Relaxed structures from a DFT study of MoOCl4 adsorbed on Si-terminated Mo3Si(110)

They can include metastable forms and reference structures, such as a clean host or a free molecule. Learned potentials proposed many of the starting structures, and made any amorphous part.

A slab (Cl4Mo49OSi24), relaxed in rev-vdW-DF2 with the first 32 atoms held:
78
Lattice="11.9807 0 0 -3.9936 11.2955 0 0 0 25" pbc="T T F"
Si 5.99 0 6
Si 9.984 1.412 6
Si 1.997 2.824 6
Si 5.99 4.236 6
Si -1.997 5.648 6
Si 1.997 7.06 6
Si 5.99 8.472 6
Si -1.997 9.884 6
Mo 0.499 0.706 6.865
Mo 3.494 0.706 6.865
Mo -0.499 3.53 6.865
Mo 8.486 3.53 6.865
Mo 4.493 6.354 6.865
Mo 7.488 6.354 6.865
Mo 0.499 9.178 6.865
Mo 3.494 9.178 6.865
Mo 7.987 0.706 7.729
Mo 5.99 2.118 7.729
Mo 3.994 3.53 7.729
Mo 1.997 4.942 7.729
Mo 0 6.354 7.729
Mo -1.997 7.766 7.729
Mo 7.987 9.178 7.729
Mo 5.99 10.589 7.729
Mo 1.498 2.118 8.594
Mo 10.483 2.118 8.594
Mo 6.489 4.942 8.594
Mo 9.485 4.942 8.594
Mo 2.496 7.766 8.594
Mo 5.491 7.766 8.594
Mo -1.498 10.589 8.594
Mo 1.498 10.589 8.594
Si 0 0.01 9.435
Si 3.988 1.399 9.426
Si 7.983 2.818 9.438
Si -0.008 4.219 9.445
Si 7.98 7.051 9.421
Si 0.015 8.47 9.427
Si 3.988 5.648 9.468
Si 3.969 9.878 9.453
Mo 9.406 0.637 10.323
Mo 5.443 3.477 10.292
Mo 2.566 3.592 10.326
Mo 1.457 6.265 10.316
Mo -1.439 6.441 10.315
Mo -2.571 9.086 10.313
Mo 6.539 9.263 10.32
Mo 6.532 0.793 10.372
Mo 8.003 4.966 11.148
Mo 6.001 6.382 11.144
Mo -0.038 10.536 11.097
Mo 1.977 0.684 11.15
Mo 0.001 2.11 11.161
Mo 9.977 3.52 11.16
Mo 3.988 7.765 11.178
Mo 1.982 9.159 11.184
Mo 4.39 1.991 12.056
Mo 0.448 4.845 12.076
Mo 8.448 7.713 12.109
Mo -0.459 7.816 12.12
Mo 4.432 10.514 12.117
Mo 7.524 10.635 12.116
Mo 7.637 2.304 12.167
Mo 3.584 5.003 12.246
Si 5.984 4.266 12.643
Si 9.962 1.322 12.698
Si -1.94 5.705 12.682
Si 1.933 6.958 12.691
Si 6.029 8.534 12.698
Si -2.032 9.817 12.688
Si 2.03 11.271 12.741
Si 1.996 2.838 12.76
O 5.035 0.882 13.784
Mo 4.789 2.889 14.392
Cl 7.275 2.595 14.61
Cl 3.96 5.174 14.782
Cl 2.247 2.417 14.907
Cl 4.902 2.227 16.646

A slab (Cl4Mo49OSi24), relaxed in rev-vdW-DF2 with the first 32 atoms held:
78
Lattice="11.9807 0 0 -3.9936 11.2955 0 0 0 25" pbc="T T F"
Si 5.99 0 6
Si 9.984 1.412 6
Si 1.997 2.824 6
Si 5.99 4.236 6
Si -1.997 5.648 6
Si 1.997 7.06 6
Si 5.99 8.472 6
Si -1.997 9.884 6
Mo 0.499 0.706 6.865
Mo 3.494 0.706 6.865
Mo -0.499 3.53 6.865
Mo 8.486 3.53 6.865
Mo 4.493 6.354 6.865
Mo 7.488 6.354 6.865
Mo 0.499 9.178 6.865
Mo 3.494 9.178 6.865
Mo 7.987 0.706 7.729
Mo 5.99 2.118 7.729
Mo 3.994 3.53 7.729
Mo 1.997 4.942 7.729
Mo 0 6.354 7.729
Mo -1.997 7.766 7.729
Mo 7.987 9.178 7.729
Mo 5.99 10.589 7.729
Mo 1.498 2.118 8.594
Mo 10.483 2.118 8.594
Mo 6.489 4.942 8.594
Mo 9.485 4.942 8.594
Mo 2.496 7.766 8.594
Mo 5.491 7.766 8.594
Mo -1.498 10.589 8.594
Mo 1.498 10.589 8.594
Si 3.992 1.413 9.419
Si 7.996 2.829 9.429
Si -0.017 4.228 9.441
Si 3.996 5.662 9.433
Si -0.002 8.478 9.45
Si 3.991 9.862 9.444
Si -3.984 11.294 9.444
Si 7.986 7.055 9.464
Mo 9.456 0.594 10.319
Mo 6.555 0.786 10.309
Mo 5.431 3.443 10.317
Mo 2.553 3.618 10.311
Mo 1.406 6.29 10.317
Mo -1.462 6.47 10.329
Mo -2.547 9.102 10.342
Mo 6.587 9.242 10.325
Mo 2.006 0.743 11.12
Mo 9.97 3.506 11.14
Mo 0.03 10.61 11.105
Mo -0.009 2.108 11.165
Mo 7.973 4.926 11.153
Mo 5.977 6.337 11.159
Mo 3.981 7.747 11.152
Mo 1.986 9.162 11.172
Mo 4.443 2.048 12.098
Mo 7.52 2.164 12.11
Mo 0.441 4.862 12.088
Mo 3.53 4.995 12.113
Mo 4.437 10.508 12.091
Mo 7.582 10.724 12.233
Mo 8.411 7.629 12.253
Mo -0.451 7.89 12.273
Si -1.942 5.633 12.639
Si -1.945 10.01 12.633
Si 6.028 0.052 12.684
Si 9.91 1.35 12.69
Si 2.035 2.885 12.685
Si 5.942 4.168 12.694
Si 1.953 6.976 12.69
Si 6.002 8.54 12.651
O -0.688 7.835 14.38
Cl 8.183 7.167 14.721
Cl 7.781 10.628 14.705
Mo -2.079 8.845 14.759
Cl -0.828 10.892 15.084
Cl -2.437 8.937 17.056

A slab (Cl4Mo49OSi24, net moment 0.3 μB), relaxed in rev-vdW-DF2 with the first 32 atoms held:
78
Lattice="11.9807 0 0 -3.9936 11.2955 0 0 0 25" pbc="T T F"
Si 5.99 0 6
Si 9.984 1.412 6
Si 1.997 2.824 6
Si 5.99 4.236 6
Si -1.997 5.648 6
Si 1.997 7.06 6
Si 5.99 8.472 6
Si -1.997 9.884 6
Mo 0.499 0.706 6.865
Mo 3.494 0.706 6.865
Mo -0.499 3.53 6.865
Mo 8.486 3.53 6.865
Mo 4.493 6.354 6.865
Mo 7.488 6.354 6.865
Mo 0.499 9.178 6.865
Mo 3.494 9.178 6.865
Mo 7.987 0.706 7.729
Mo 5.99 2.118 7.729
Mo 3.994 3.53 7.729
Mo 1.997 4.942 7.729
Mo 0 6.354 7.729
Mo -1.997 7.766 7.729
Mo 7.987 9.178 7.729
Mo 5.99 10.589 7.729
Mo 1.498 2.118 8.594
Mo 10.483 2.118 8.594
Mo 6.489 4.942 8.594
Mo 9.485 4.942 8.594
Mo 2.496 7.766 8.594
Mo 5.491 7.766 8.594
Mo -1.498 10.589 8.594
Mo 1.498 10.589 8.594
Si 3.973 1.419 9.42
Si 7.99 2.824 9.404
Si 3.997 5.666 9.435
Si 7.999 7.064 9.443
Si -0.009 8.463 9.439
Si 3.994 9.88 9.42
Si 0.035 0.011 9.452
Si -0.004 4.234 9.45
Mo 9.437 0.616 10.309
Mo 6.561 0.806 10.311
Mo 5.417 3.447 10.311
Mo 2.523 3.635 10.319
Mo 1.406 6.274 10.328
Mo 6.584 9.253 10.305
Mo -1.452 6.387 10.387
Mo -2.531 9.059 10.401
Mo 9.967 3.484 11.112
Mo 7.937 4.898 11.1
Mo 4.009 7.792 11.127
Mo 2.025 9.221 11.133
Mo 0.039 10.66 11.096
Mo 2.014 0.737 11.178
Mo 0.013 2.142 11.189
Mo 5.994 6.366 11.158
Mo 4.441 2.083 12.125
Mo 7.522 2.175 12.104
Mo 3.533 5.058 12.08
Mo -0.349 7.92 12.096
Mo 4.459 10.543 12.11
Mo 7.566 10.671 12.09
Mo 8.396 7.516 12.244
Mo 0.324 4.937 12.311
Si 6.028 0.077 12.686
Si 9.944 1.34 12.686
Si 2.036 2.958 12.697
Si 5.924 4.179 12.682
Si 2.019 7.076 12.657
Si 6.02 8.562 12.657
Si -1.984 9.931 12.732
Si 9.727 5.308 12.809
O -1.043 8.957 13.798
Mo -1.334 6.967 14.361
Cl 0.488 5.347 14.739
Cl 8.409 7.838 14.664
Cl 9.368 4.795 15.01
Cl -0.903 7.605 16.581

A slab (Cl4Mo49OSi24, net moment 0.6 μB), relaxed in rev-vdW-DF2 with the first 32 atoms held:
78
Lattice="11.9807 0 0 -3.9936 11.2955 0 0 0 25" pbc="T T F"
Si 5.99 0 6
Si 9.984 1.412 6
Si 1.997 2.824 6
Si 5.99 4.236 6
Si -1.997 5.648 6
Si 1.997 7.06 6
Si 5.99 8.472 6
Si -1.997 9.884 6
Mo 0.499 0.706 6.865
Mo 3.494 0.706 6.865
Mo -0.499 3.53 6.865
Mo 8.486 3.53 6.865
Mo 4.493 6.354 6.865
Mo 7.488 6.354 6.865
Mo 0.499 9.178 6.865
Mo 3.494 9.178 6.865
Mo 7.987 0.706 7.729
Mo 5.99 2.118 7.729
Mo 3.994 3.53 7.729
Mo 1.997 4.942 7.729
Mo 0 6.354 7.729
Mo -1.997 7.766 7.729
Mo 7.987 9.178 7.729
Mo 5.99 10.589 7.729
Mo 1.498 2.118 8.594
Mo 10.483 2.118 8.594
Mo 6.489 4.942 8.594
Mo 9.485 4.942 8.594
Mo 2.496 7.766 8.594
Mo 5.491 7.766 8.594
Mo -1.498 10.589 8.594
Mo 1.498 10.589 8.594
Si 0.006 0.024 9.444
Si 7.993 2.829 9.425
Si -0.009 4.219 9.44
Si 4.007 5.656 9.444
Si 7.979 7.058 9.419
Si 0.009 8.471 9.414
Si 3.993 1.402 9.457
Si 3.988 9.888 9.469
Mo 9.418 0.651 10.334
Mo 5.442 3.431 10.329
Mo 2.559 3.606 10.316
Mo 1.44 6.265 10.323
Mo -1.43 6.439 10.315
Mo -2.556 9.087 10.308
Mo 6.529 9.272 10.298
Mo 6.563 0.773 10.351
Mo 8.013 4.989 11.111
Mo -0.033 10.555 11.115
Mo 2.004 0.714 11.171
Mo 0.01 2.127 11.181
Mo 9.994 3.523 11.169
Mo 6.005 6.375 11.155
Mo 3.993 7.757 11.169
Mo 1.98 9.136 11.153
Mo 7.683 2.301 12.113
Mo 0.459 4.871 12.111
Mo 3.54 4.997 12.12
Mo 8.455 7.712 12.106
Mo -0.454 7.817 12.108
Mo 7.541 10.657 12.062
Mo 4.469 2.03 12.162
Mo 4.363 10.529 12.261
Si 5.917 4.264 12.644
Si 1.95 11.205 12.643
Si 2.08 2.886 12.708
Si -1.948 5.708 12.688
Si 1.959 6.98 12.703
Si 6.067 8.552 12.664
Si -2.037 9.821 12.679
Si 9.979 1.33 12.809
O 5.548 0.941 13.899
Mo 7.69 0.966 14.408
Cl 7.408 3.385 14.439
Cl 4.133 9.914 14.705
Cl 10.078 1.415 15.093
Cl 6.98 1.02 16.646

A slab (Cl4Mo49OSi24), relaxed in rev-vdW-DF2 with the first 32 atoms held:
78
Lattice="11.9807 0 0 -3.9936 11.2955 0 0 0 25" pbc="T T F"
Si 5.99 0 6
Si 9.984 1.412 6
Si 1.997 2.824 6
Si 5.99 4.236 6
Si -1.997 5.648 6
Si 1.997 7.06 6
Si 5.99 8.472 6
Si -1.997 9.884 6
Mo 0.499 0.706 6.865
Mo 3.494 0.706 6.865
Mo -0.499 3.53 6.865
Mo 8.486 3.53 6.865
Mo 4.493 6.354 6.865
Mo 7.488 6.354 6.865
Mo 0.499 9.178 6.865
Mo 3.494 9.178 6.865
Mo 7.987 0.706 7.729
Mo 5.99 2.118 7.729
Mo 3.994 3.53 7.729
Mo 1.997 4.942 7.729
Mo 0 6.354 7.729
Mo -1.997 7.766 7.729
Mo 7.987 9.178 7.729
Mo 5.99 10.589 7.729
Mo 1.498 2.118 8.594
Mo 10.483 2.118 8.594
Mo 6.489 4.942 8.594
Mo 9.485 4.942 8.594
Mo 2.496 7.766 8.594
Mo 5.491 7.766 8.594
Mo -1.498 10.589 8.594
Mo 1.498 10.589 8.594
Si 0.022 0.01 9.438
Si 3.984 1.409 9.426
Si 7.984 2.819 9.403
Si 3.995 5.672 9.438
Si -0.007 8.462 9.436
Si 3.994 9.873 9.426
Si -0.013 4.247 9.45
Si 8.002 7.051 9.45
Mo 9.429 0.612 10.307
Mo 6.553 0.796 10.31
Mo 5.421 3.446 10.307
Mo 2.517 3.652 10.309
Mo 6.597 9.239 10.309
Mo 1.381 6.289 10.353
Mo -1.455 6.414 10.439
Mo -2.518 9.046 10.353
Mo 2.013 0.743 11.131
Mo 9.966 3.471 11.088
Mo 7.938 4.905 11.088
Mo 4.023 7.793 11.131
Mo 2.019 9.198 11.14
Mo 0.012 10.617 11.14
Mo 0.007 2.138 11.171
Mo 6.007 6.367 11.171
Mo 4.442 2.067 12.104
Mo 7.527 2.174 12.105
Mo 3.553 5.029 12.079
Mo 4.462 10.525 12.104
Mo 7.55 10.674 12.079
Mo -0.317 8.024 12.221
Mo 0.343 4.884 12.315
Mo 8.484 7.599 12.315
Si 2.067 7.02 12.65
Si -2.057 9.937 12.65
Si 6.042 0.073 12.683
Si 9.94 1.342 12.679
Si 2.047 2.916 12.673
Si 5.939 4.171 12.679
Si 6.06 8.55 12.673
Si 9.7 5.246 12.814
O -0.34 7.99 14.219
Mo -1.354 6.557 14.627
Cl 0.48 5.008 14.778
Cl 8.556 7.77 14.778
Cl 9.1 4.398 14.882
Cl -1.337 6.581 16.963
